Relaxed structures from a DFT study of gaseous MoCp(NO); name: (cyclopentadienyl)(nitrosyl)molybdenum

They can include metastable forms and fragments. An ion may have rearranged or come apart. Learned potentials proposed many of the starting structures.

The neutral form of MoCp(NO) (5 C, 5 H, 1 Mo, 1 N and 1 O atoms, triplet), relaxed in ωB97X-D3(BJ):
13
pbc="F F F"
Mo -1.197 0.592 0.038
C 0.296 -1.082 -0.403
C 0.57 -0.107 -1.405
C 1.032 1.071 -0.752
C 1.096 0.818 0.647
C 0.623 -0.507 0.873
H -0.055 -2.099 -0.57
H 0.439 -0.237 -2.479
H 1.322 2 -1.245
H 1.439 1.515 1.411
H 0.562 -1.016 1.834
N -2.607 -0.189 0.773
O -3.52 -0.758 1.28

The cation of MoCp(NO) (5 C, 5 H, 1 Mo, 1 N and 1 O atoms, charge +1, doublet), relaxed in ωB97X-D3(BJ):
13
pbc="F F F"
Mo 0.354 0.62 1.143
C 1.279 0.456 -0.998
C 1.167 -0.841 -0.427
C -0.211 -1.106 -0.157
C -0.962 0.043 -0.57
C -0.035 1.003 -1.077
H 2.2 0.943 -1.319
H 1.996 -1.518 -0.207
H -0.622 -2.028 0.255
H -2.045 0.155 -0.523
H -0.294 1.997 -1.448
N -0.946 0.305 2.369
O -1.88 -0.027 2.959

The anion of MoCp(NO) (5 C, 5 H, 1 Mo, 1 N and 1 O atoms, charge -1, quartet), relaxed in ωB97X-D3(BJ):
13
pbc="F F F"
Mo -1.262 0.464 0.129
C 0.489 -1.159 -0.466
C 0.638 -0.074 -1.374
C 1.029 1.074 -0.629
C 1.133 0.695 0.739
C 0.796 -0.683 0.842
H 0.195 -2.177 -0.724
H 0.475 -0.114 -2.452
H 1.225 2.066 -1.036
H 1.416 1.348 1.565
H 0.777 -1.273 1.758
N -2.888 0.069 0.641
O -4.022 -0.235 1.007
